Relaxed structures: P3121 IrGe4(0001) on C2/m NbTe2(20-1)

3 cells of IrGe4(0001) on 3 of NbTe2(20-1), with [01-10] along [010]; the film is strained by +4.6% and +2.7% in the plane and −2.4% along its normal. The learned potential PET-MAD placed the film on the substrate, for up to three pairs of terminations. DFT then relaxed up to 6 Å on each side of the interface, with the rest of the substrate held and the rest of the film rigid, and the same atoms of each slab alone.

The interface (60 Ge, 15 Ir, 18 Nb and 36 Te atoms), relaxed in r2SCAN+rVV10:
129
Lattice="-11.0349 0 0 -5.5174 -9.7356 0 0 0 38.4" pbc="T T F"
Te -11.04 -4.24 7.02
Te -7.362 -4.24 7.02
Te -3.683 -4.24 7.02
Te -9.196 -1.142 6.983
Te -5.518 -1.142 6.983
Te -1.839 -1.142 6.983
Te -12.878 -7.592 7.508
Te -9.199 -7.592 7.508
Te -5.521 -7.592 7.508
Nb -9.202 -3.236 8.947
Nb -5.524 -3.236 8.947
Nb -1.845 -3.236 8.947
Nb -11.033 -0.468 8.899
Nb -7.354 -0.468 8.899
Nb -3.676 -0.468 8.899
Nb -11.038 -6.013 9.019
Nb -7.36 -6.013 9.019
Nb -3.682 -6.013 9.019
Te -14.717 -8.621 10.374
Te -11.039 -8.621 10.374
Te -7.361 -8.621 10.374
Te -12.877 -5.327 10.922
Te -9.198 -5.327 10.922
Te -5.52 -5.327 10.922
Te -11.038 -2.27 10.865
Te -7.36 -2.27 10.865
Te -3.682 -2.27 10.865
Te -12.915 -7.779 13.683
Te -9.163 -7.774 13.678
Te -5.551 -7.777 13.68
Te -9.267 -1.144 13.729
Te -1.816 -1.117 13.707
Te -5.514 -1.032 13.874
Te -11.038 -4.444 14.214
Te -7.389 -4.47 14.272
Te -3.721 -4.434 14.26
Nb -11.01 -7.008 15.542
Nb -7.37 -7.051 15.629
Nb -14.775 -7.025 15.575
Nb -1.822 -2.863 15.741
Nb -7.607 -0.118 15.659
Nb -3.418 -0.079 15.716
Nb -0.055 -0.085 15.699
Nb -9.216 -2.896 15.772
Nb -5.573 -2.864 15.773
Te -12.859 -5.431 17.02
Te -5.558 -5.462 17.121
Te -9.213 -5.486 17.266
Te -11.074 -8.871 17.399
Te -14.787 -8.767 17.576
Te -3.699 -2.15 17.642
Te -7.347 -8.776 17.731
Te -11.041 -2.159 17.674
Te -7.41 -2.155 17.697
Ge -6.449 -5.96 19.695
Ge -11.967 -9.171 19.934
Ge -12.822 -4.286 19.859
Ir -8.871 -5.631 19.997
Ir -14.371 -8.875 20.12
Ir -3.355 -2.441 20.213
Ge -7.754 -3.542 20.421
Ge -13.464 -6.676 20.512
Ge -10.379 -0.939 20.625
Ge -1.847 -0.63 20.671
Ge -10.646 -7.146 20.933
Ge -5.143 -4.014 20.932
Ge -5.225 -7.635 21.205
Ge -10.645 -4.336 21.15
Ge -5.107 -1.063 21.279
Ge -8.041 -6.524 22.151
Ge -8.082 -0.057 22.282
Ge -2.563 -3.228 22.41
Ir -6.939 -2.383 22.444
Ir -7.016 -8.81 22.541
Ir -12.451 -5.613 22.49
Ge -9.527 -8.995 22.746
Ge -4.091 -5.822 22.712
Ge -9.537 -2.544 22.727
Ge -15.899 -9.725 23.584
Ge -10.325 -6.502 23.592
Ge -4.849 -3.316 23.597
Ge -7.309 -4.643 23.729
Ge -12.798 -7.854 23.769
Ge -1.744 -1.319 23.808
Ge -6.572 -7.597 24.694
Ge -12.066 -4.388 24.697
Ge -6.54 -1.147 24.659
Ir -10.694 -8.68 24.984
Ir -5.176 -5.435 24.984
Ir -10.694 -2.19 24.984
Ge -14.789 -7.572 25.358
Ge -9.272 -4.327 25.358
Ge -3.754 -1.081 25.358
Ge -5.576 -9.674 26.265
Ge -8.59 -7.856 26.262
Ge -11.093 -6.429 26.265
Ge -3.073 -4.611 26.262
Ge -5.576 -3.184 26.265
Ge -8.59 -1.366 26.262
Ge -11.851 -9.003 27.231
Ge -6.334 -5.757 27.231
Ge -11.851 -2.512 27.231
Ir -14.456 -8.881 27.501
Ir -8.939 -5.636 27.501
Ir -3.421 -2.39 27.501
Ge -13.424 -6.553 27.844
Ge -7.907 -3.308 27.844
Ge -2.389 -0.063 27.844
Ge -10.659 -7.114 28.823
Ge -5.141 -3.869 28.823
Ge -10.659 -0.624 28.823
Ge -5.165 -7.452 28.855
Ge -10.683 -4.207 28.855
Ge -5.165 -0.962 28.855
Ge -7.928 -6.665 29.62
Ge -2.41 -3.419 29.62
Ge -7.928 -0.174 29.62
Ir -6.95 -8.94 29.891
Ir -12.467 -5.695 29.891
Ir -6.95 -2.45 29.891
Ge -9.411 -9.118 30.5
Ge -3.893 -5.873 30.5
Ge -9.411 -2.628 30.5
Ge -13.361 -7.874 31.31
Ge -7.843 -4.629 31.31
Ge -2.326 -1.383 31.31
Ge -10.907 -6.98 31.491
Ge -5.39 -3.735 31.491
Ge -10.907 -0.49 31.491

The strained slab of P3121 IrGe4(0001) alone (60 Ge and 15 Ir atoms), relaxed in r2SCAN+rVV10:
75
Lattice="-11.0349 0 0 -5.5174 -9.7356 0 0 0 25.6" pbc="T T F"
Ge -12.081 -9.223 6.988
Ge -12.664 -4.176 7.02
Ge -7.285 -7.646 7.139
Ir -14.396 -8.713 7.426
Ge -13.152 -6.619 7.522
Ir -8.805 -5.746 7.539
Ir -3.271 -2.394 7.482
Ge -1.949 -0.377 7.611
Ge -4.928 -4.044 8.004
Ge -7.401 -3.889 7.958
Ge -10.55 -0.615 8.129
Ge -10.678 -7.245 8.15
Ge -10.586 -4.294 8.413
Ge -5.133 -7.483 8.528
Ge -5.103 -1.053 8.488
Ge -13.467 -9.669 9.437
Ge -2.462 -3.162 9.585
Ge -8.045 -6.444 9.686
Ir -12.48 -5.527 9.701
Ir -7.023 -2.263 9.737
Ir -6.997 -8.744 9.761
Ge -9.602 -2.405 9.907
Ge -9.562 -9.033 9.988
Ge -4.032 -5.721 9.987
Ge -15.853 -9.635 10.836
Ge -10.37 -6.474 10.82
Ge -4.851 -3.184 10.797
Ge -12.831 -7.747 10.984
Ge -7.293 -4.468 11.042
Ge -1.77 -1.208 11.027
Ge -12.083 -4.314 11.918
Ge -6.585 -1.06 11.924
Ge -6.585 -7.556 11.963
Ir -10.729 -8.598 12.22
Ir -5.211 -5.353 12.22
Ir -10.729 -2.107 12.22
Ge -14.824 -7.489 12.594
Ge -9.307 -4.244 12.594
Ge -3.789 -0.999 12.594
Ge -5.611 -9.592 13.5
Ge -8.625 -7.774 13.497
Ge -11.128 -6.347 13.5
Ge -3.108 -4.529 13.497
Ge -5.611 -3.102 13.5
Ge -8.625 -1.284 13.497
Ge -11.886 -8.92 14.466
Ge -6.369 -5.675 14.466
Ge -11.886 -2.43 14.466
Ir -14.491 -8.799 14.736
Ir -8.974 -5.553 14.736
Ir -3.456 -2.308 14.736
Ge -7.942 -9.716 15.08
Ge -13.459 -6.471 15.08
Ge -7.942 -3.226 15.08
Ge -5.2 -7.37 16.09
Ge -10.694 -7.032 16.058
Ge -10.718 -4.125 16.09
Ge -5.176 -3.787 16.058
Ge -5.2 -0.88 16.09
Ge -10.694 -0.542 16.058
Ge -7.963 -6.582 16.856
Ge -2.445 -3.337 16.856
Ge -7.963 -0.092 16.856
Ir -6.985 -8.858 17.126
Ir -12.502 -5.613 17.126
Ir -6.985 -2.368 17.126
Ge -9.445 -9.036 17.735
Ge -3.928 -5.791 17.735
Ge -9.445 -2.545 17.735
Ge -13.396 -7.792 18.545
Ge -7.878 -4.546 18.545
Ge -2.361 -1.301 18.545
Ge -10.942 -6.898 18.727
Ge -5.425 -3.653 18.727
Ge -10.942 -0.408 18.727

The interface (60 Ge, 15 Ir, 18 Nb and 36 Te atoms), relaxed in r2SCAN+rVV10:
129
Lattice="-11.0349 0 0 -5.5174 -9.7356 0 0 0 38.4" pbc="T T F"
Te -9.196 -1.142 6.932
Te -5.518 -1.142 6.932
Te -1.839 -1.142 6.932
Te -11.04 -4.24 6.97
Te -7.362 -4.24 6.97
Te -3.683 -4.24 6.97
Te -12.878 -7.592 7.457
Te -9.199 -7.592 7.457
Te -5.521 -7.592 7.457
Nb -11.033 -0.468 8.849
Nb -7.354 -0.468 8.849
Nb -3.676 -0.468 8.849
Nb -9.202 -3.236 8.896
Nb -5.524 -3.236 8.896
Nb -1.845 -3.236 8.896
Nb -11.038 -6.013 8.968
Nb -7.36 -6.013 8.968
Nb -3.682 -6.013 8.968
Te -14.717 -8.621 10.323
Te -11.039 -8.621 10.323
Te -7.361 -8.621 10.323
Te -11.038 -2.27 10.815
Te -7.36 -2.27 10.815
Te -3.682 -2.27 10.815
Te -12.877 -5.327 10.872
Te -9.198 -5.327 10.872
Te -5.52 -5.327 10.872
Te -12.839 -7.892 13.578
Te -9.231 -7.856 13.62
Te -5.595 -7.798 13.735
Te -9.219 -1.194 13.74
Te -5.537 -1.194 13.701
Te -1.869 -1.174 13.722
Te -3.664 -4.605 14.138
Te -11.117 -4.601 14.185
Te -7.406 -4.496 14.303
Nb -14.609 -7.223 15.489
Nb -11.029 -7.167 15.571
Nb -7.549 -7.07 15.588
Nb -5.319 -3.01 15.637
Nb -11.041 -0.249 15.635
Nb -3.713 -0.211 15.611
Nb -9.459 -3.028 15.676
Nb -1.898 -2.971 15.718
Nb -7.35 -0.081 15.659
Te -12.921 -5.602 17.037
Te -9.313 -5.571 17.286
Te -5.536 -5.52 17.316
Te -7.348 -2.321 17.379
Te -7.367 -8.874 17.512
Te -14.763 -8.944 17.553
Te -11.082 -8.867 17.627
Te -3.712 -2.25 17.63
Te -11.178 -2.201 17.666
Ge -3.478 -6.023 19.21
Ge -9.003 -2.78 19.431
Ge -9.085 -9.246 19.527
Ge -6.665 -5.085 19.859
Ge -12.213 -8.27 20.055
Ir -14.646 -8.277 20.215
Ir -9.109 -5.056 20.191
Ge -1.171 -1.777 20.161
Ir -3.6 -1.8 20.298
Ge -2.966 -4.146 20.824
Ge -8.448 -7.297 20.915
Ge -8.47 -0.826 20.888
Ge -5.512 -3.253 21.235
Ge -16.509 -9.691 21.336
Ge -5.502 -6.887 21.264
Ge -11.007 -6.461 21.282
Ge -11.024 -3.689 21.314
Ge -5.526 -0.41 21.345
Ge -8.315 -4.278 22.437
Ge -13.851 -7.491 22.463
Ge -2.829 -1.024 22.538
Ir -7.14 -8.393 22.699
Ir -12.669 -5.159 22.679
Ir -7.15 -1.923 22.681
Ge -4.335 -5.104 22.939
Ge -9.846 -8.343 22.969
Ge -9.825 -1.87 22.974
Ge -13.027 -9.436 23.997
Ge -5.013 -7.639 23.965
Ge -7.5 -6.191 24.004
Ge -10.529 -4.411 23.968
Ge -1.982 -2.966 24.009
Ge -5.031 -1.16 23.987
Ge -6.819 -9.704 24.859
Ge -12.337 -6.459 24.859
Ge -6.819 -3.214 24.859
Ir -10.914 -8.591 25.225
Ir -5.397 -5.346 25.225
Ir -10.914 -2.1 25.225
Ge -15.01 -9.699 25.599
Ge -9.493 -6.454 25.599
Ge -3.975 -3.209 25.599
Ge -8.836 -9.42 26.491
Ge -5.825 -7.638 26.514
Ge -14.354 -6.175 26.491
Ge -11.342 -4.392 26.514
Ge -8.836 -2.93 26.491
Ge -5.825 -1.147 26.514
Ge -12.133 -8.234 27.439
Ge -6.616 -4.989 27.439
Ge -1.099 -1.743 27.439
Ir -14.682 -8.402 27.74
Ir -9.165 -5.157 27.74
Ir -3.647 -1.912 27.74
Ge -8.196 -7.508 28.16
Ge -2.679 -4.263 28.16
Ge -8.196 -1.018 28.16
Ge -5.459 -6.801 28.995
Ge -10.976 -3.555 28.995
Ge -5.459 -0.31 28.995
Ge -10.911 -6.603 29.051
Ge -5.393 -3.358 29.051
Ge -10.911 -0.113 29.051
Ge -14.005 -7.276 29.961
Ge -8.488 -4.031 29.961
Ge -2.97 -0.785 29.961
Ir -7.1 -8.409 30.139
Ir -12.618 -5.164 30.139
Ir -7.101 -1.919 30.139
Ge -9.547 -8.126 30.716
Ge -4.029 -4.881 30.716
Ge -9.547 -1.635 30.716
Ge -5.229 -7.397 31.466
Ge -10.746 -4.152 31.466
Ge -5.229 -0.907 31.466

The strained slab of P3121 IrGe4(0001) alone (60 Ge and 15 Ir atoms), relaxed in r2SCAN+rVV10:
75
Lattice="-11.0349 0 0 -5.5174 -9.7356 0 0 0 25.6" pbc="T T F"
Ge -9.598 -9.119 6.671
Ge -4.081 -5.874 6.671
Ge -9.598 -2.628 6.671
Ge -12.095 -8.023 7.332
Ge -6.577 -4.777 7.332
Ge -1.06 -1.532 7.331
Ir -14.548 -8.056 7.761
Ir -9.031 -4.811 7.761
Ir -3.513 -1.565 7.761
Ge -8.443 -7.218 8.117
Ge -2.925 -3.973 8.117
Ge -8.443 -0.727 8.117
Ge -5.417 -9.486 8.73
Ge -10.934 -6.241 8.73
Ge -5.417 -2.996 8.73
Ge -5.431 -6.684 8.783
Ge -10.948 -3.439 8.783
Ge -5.431 -0.194 8.783
Ge -13.702 -7.19 9.834
Ge -8.184 -3.944 9.834
Ge -2.667 -0.699 9.834
Ir -7.101 -8.111 10.102
Ir -12.618 -4.866 10.102
Ir -7.101 -1.621 10.102
Ge -9.727 -8.015 10.434
Ge -4.21 -4.769 10.434
Ge -9.727 -1.524 10.434
Ge -12.987 -9.141 11.412
Ge -4.963 -7.303 11.372
Ge -7.469 -5.896 11.412
Ge -10.48 -4.058 11.372
Ge -1.952 -2.65 11.412
Ge -4.962 -0.813 11.372
Ge -6.799 -9.375 12.286
Ge -12.316 -6.13 12.286
Ge -6.799 -2.885 12.286
Ir -10.894 -8.262 12.652
Ir -5.376 -5.016 12.652
Ir -10.894 -1.771 12.652
Ge -14.989 -9.37 13.026
Ge -9.472 -6.125 13.026
Ge -3.954 -2.88 13.026
Ge -8.816 -9.091 13.918
Ge -5.804 -7.308 13.941
Ge -14.333 -5.846 13.918
Ge -11.322 -4.063 13.941
Ge -8.816 -2.601 13.918
Ge -5.804 -0.818 13.941
Ge -12.113 -7.905 14.866
Ge -6.595 -4.659 14.866
Ge -1.078 -1.414 14.866
Ir -14.661 -8.073 15.167
Ir -9.144 -4.828 15.167
Ir -3.626 -1.583 15.167
Ge -8.175 -7.179 15.587
Ge -2.658 -3.934 15.587
Ge -8.175 -0.689 15.587
Ge -10.955 -9.717 16.422
Ge -5.438 -6.471 16.422
Ge -10.955 -3.226 16.422
Ge -16.407 -9.519 16.478
Ge -10.89 -6.274 16.478
Ge -5.373 -3.029 16.478
Ge -13.985 -6.947 17.388
Ge -8.467 -3.701 17.388
Ge -2.95 -0.456 17.388
Ir -7.08 -8.08 17.566
Ir -12.597 -4.835 17.566
Ir -7.08 -1.589 17.566
Ge -9.526 -7.797 18.144
Ge -4.008 -4.551 18.144
Ge -9.526 -1.306 18.144
Ge -5.208 -7.068 18.893
Ge -10.725 -3.823 18.893
Ge -5.208 -0.578 18.893

The interface (60 Ge, 15 Ir, 18 Nb and 36 Te atoms), relaxed in r2SCAN+rVV10:
129
Lattice="-11.0349 0 0 -5.5174 -9.7356 0 0 0 38.4" pbc="T T F"
Te -11.04 -4.24 7.012
Te -7.362 -4.24 7.012
Te -3.683 -4.24 7.012
Te -9.196 -1.142 6.975
Te -5.518 -1.142 6.975
Te -1.839 -1.142 6.975
Te -12.878 -7.592 7.5
Te -9.199 -7.592 7.5
Te -5.521 -7.592 7.5
Nb -9.202 -3.236 8.938
Nb -5.524 -3.236 8.938
Nb -1.845 -3.236 8.938
Nb -11.033 -0.468 8.891
Nb -7.354 -0.468 8.891
Nb -3.676 -0.468 8.891
Nb -11.038 -6.013 9.011
Nb -7.36 -6.013 9.011
Nb -3.682 -6.013 9.011
Te -14.717 -8.621 10.366
Te -11.039 -8.621 10.366
Te -7.361 -8.621 10.366
Te -12.877 -5.327 10.914
Te -9.198 -5.327 10.914
Te -5.52 -5.327 10.914
Te -11.038 -2.27 10.857
Te -7.36 -2.27 10.857
Te -3.682 -2.27 10.857
Te -12.945 -7.82 13.657
Te -9.204 -7.814 13.725
Te -5.525 -7.828 13.687
Te -1.822 -1.173 13.728
Te -9.261 -1.132 13.714
Te -5.546 -1.078 13.845
Te -11.072 -4.49 14.174
Te -3.713 -4.486 14.203
Te -7.361 -4.505 14.292
Nb -14.731 -7.062 15.607
Nb -11.16 -7.068 15.574
Nb -7.329 -7.112 15.602
Nb -1.87 -2.979 15.722
Nb -9.262 -2.914 15.706
Nb -3.522 -0.193 15.67
Nb -11.073 -0.136 15.718
Nb -7.595 -0.128 15.686
Nb -5.495 -2.905 15.765
Te -9.257 -5.502 17.029
Te -5.48 -5.474 17.133
Te -12.894 -5.526 17.2
Te -11.03 -8.885 17.498
Te -7.411 -2.191 17.621
Te -14.793 -8.813 17.674
Te -7.387 -8.818 17.658
Te -11.055 -2.248 17.657
Te -3.667 -2.233 17.692
Ge -9.789 -5.498 19.828
Ge -5.793 -7.938 19.926
Ge -9.826 -8.213 20.004
Ge -4.805 -5.424 19.964
Ge -5.626 -1.628 19.99
Ge -9.71 -1.32 20.079
Ge -12.673 -9.179 20.812
Ge -1.547 -2.486 20.8
Ge -7.348 -5.919 20.937
Ir -11.514 -6.905 21.244
Ir -6.152 -3.696 21.263
Ge -8.713 -3.434 21.337
Ir -0.533 -0.241 21.315
Ge -3.089 -0.235 21.496
Ge -13.977 -6.526 21.564
Ge -3.899 -2.778 22.187
Ge -14.873 -9.229 22.339
Ge -11.936 -4.571 22.329
Ge -9.483 -6.114 22.538
Ge -6.46 -7.825 22.616
Ge -6.463 -1.45 22.587
Ge -11.406 -8.276 23.28
Ge -11.351 -1.649 23.348
Ge -5.764 -4.857 23.405
Ir -9.87 -3.775 23.645
Ir -4.323 -7.018 23.695
Ir -4.353 -0.565 23.696
Ge -2.955 -4.807 23.983
Ge -8.546 -1.599 24.021
Ge -8.527 -8.125 24.063
Ge -15.816 -9.3 24.966
Ge -13.314 -7.872 24.963
Ge -10.299 -6.055 24.966
Ge -7.796 -4.627 24.963
Ge -4.782 -2.809 24.966
Ge -2.279 -1.382 24.963
Ge -5.608 -6.694 25.86
Ge -11.125 -3.449 25.86
Ge -5.608 -0.204 25.86
Ir -8.144 -6.891 26.216
Ir -2.626 -3.645 26.216
Ir -8.144 -0.4 26.216
Ge -7.049 -9.216 26.586
Ge -12.566 -5.971 26.586
Ge -7.049 -2.726 26.586
Ge -9.901 -8.312 27.428
Ge -4.383 -5.066 27.428
Ge -9.901 -1.821 27.428
Ge -15.356 -8.719 27.627
Ge -9.839 -5.473 27.627
Ge -4.322 -2.228 27.627
Ge -12.806 -9.291 28.518
Ge -7.288 -6.046 28.518
Ge -1.771 -2.8 28.518
Ir -11.661 -6.932 28.66
Ir -6.144 -3.687 28.66
Ir -0.626 -0.442 28.66
Ge -14.15 -6.73 28.924
Ge -8.632 -3.485 28.924
Ge -3.115 -0.239 28.924
Ge -6.227 -7.955 29.947
Ge -11.745 -4.71 29.947
Ge -6.227 -1.464 29.947
Ge -10.699 -8.07 30.559
Ge -5.182 -4.824 30.559
Ge -10.699 -1.579 30.559
Ge -14.483 -9.275 30.713
Ge -8.966 -6.03 30.713
Ge -3.448 -2.785 30.713
Ir -4.223 -6.982 31.008
Ir -9.741 -3.737 31.008
Ir -4.223 -0.491 31.008
Ge -8.177 -8.405 31.523
Ge -13.694 -5.16 31.523
Ge -8.177 -1.914 31.523

The strained slab of P3121 IrGe4(0001) alone (60 Ge and 15 Ir atoms), relaxed in r2SCAN+rVV10:
75
Lattice="-11.0349 0 0 -5.5174 -9.7356 0 0 0 25.6" pbc="T T F"
Ge -10.037 -6.34 6.686
Ge -6.337 -1.332 7.093
Ge -10.178 -8.838 7.175
Ge -6.271 -7.661 7.157
Ge -9.873 -1.352 7.253
Ge -4.868 -5.534 7.815
Ge -7.683 -5.553 7.865
Ge -1.578 -2.417 7.964
Ge -12.817 -9.049 8.255
Ir -11.552 -6.938 8.534
Ir -6.179 -3.527 8.479
Ir -0.597 -0.133 8.536
Ge -3.099 -0.117 8.845
Ge -8.646 -3.002 8.863
Ge -13.861 -6.301 9.026
Ge -3.923 -2.659 9.419
Ge -11.884 -4.452 9.496
Ge -14.99 -9.176 9.59
Ge -9.479 -5.934 9.611
Ge -6.453 -7.701 9.792
Ge -6.433 -1.302 9.814
Ge -11.433 -1.587 10.543
Ge -5.831 -4.704 10.648
Ge -11.296 -8.064 10.691
Ir -4.373 -6.888 10.947
Ir -9.91 -3.695 10.944
Ir -4.365 -0.466 10.998
Ge -3.003 -4.583 11.187
Ge -8.532 -7.945 11.27
Ge -8.613 -1.435 11.259
Ge -15.86 -9.182 12.223
Ge -13.357 -7.754 12.22
Ge -10.343 -5.936 12.223
Ge -7.84 -4.509 12.22
Ge -4.825 -2.691 12.223
Ge -2.322 -1.264 12.22
Ge -5.652 -6.576 13.116
Ge -11.169 -3.331 13.116
Ge -5.652 -0.086 13.116
Ir -8.187 -6.772 13.473
Ir -2.67 -3.527 13.473
Ir -8.187 -0.282 13.473
Ge -7.093 -9.098 13.843
Ge -12.61 -5.853 13.843
Ge -7.093 -2.608 13.843
Ge -9.945 -8.193 14.685
Ge -4.427 -4.948 14.685
Ge -9.945 -1.703 14.685
Ge -15.4 -8.601 14.884
Ge -9.883 -5.355 14.884
Ge -4.365 -2.11 14.884
Ge -12.85 -9.173 15.775
Ge -7.332 -5.928 15.775
Ge -1.815 -2.682 15.775
Ir -11.705 -6.814 15.917
Ir -6.188 -3.569 15.917
Ir -0.67 -0.323 15.917
Ge -14.193 -6.612 16.181
Ge -8.676 -3.366 16.181
Ge -3.158 -0.121 16.181
Ge -6.271 -7.837 17.204
Ge -11.789 -4.592 17.204
Ge -6.271 -1.346 17.204
Ge -10.743 -7.951 17.816
Ge -5.225 -4.706 17.816
Ge -10.743 -1.461 17.816
Ge -14.527 -9.157 17.97
Ge -9.009 -5.912 17.97
Ge -3.492 -2.667 17.97
Ir -4.267 -6.864 18.265
Ir -9.785 -3.619 18.265
Ir -4.267 -0.373 18.265
Ge -8.22 -8.287 18.78
Ge -13.738 -5.042 18.78
Ge -8.22 -1.796 18.78
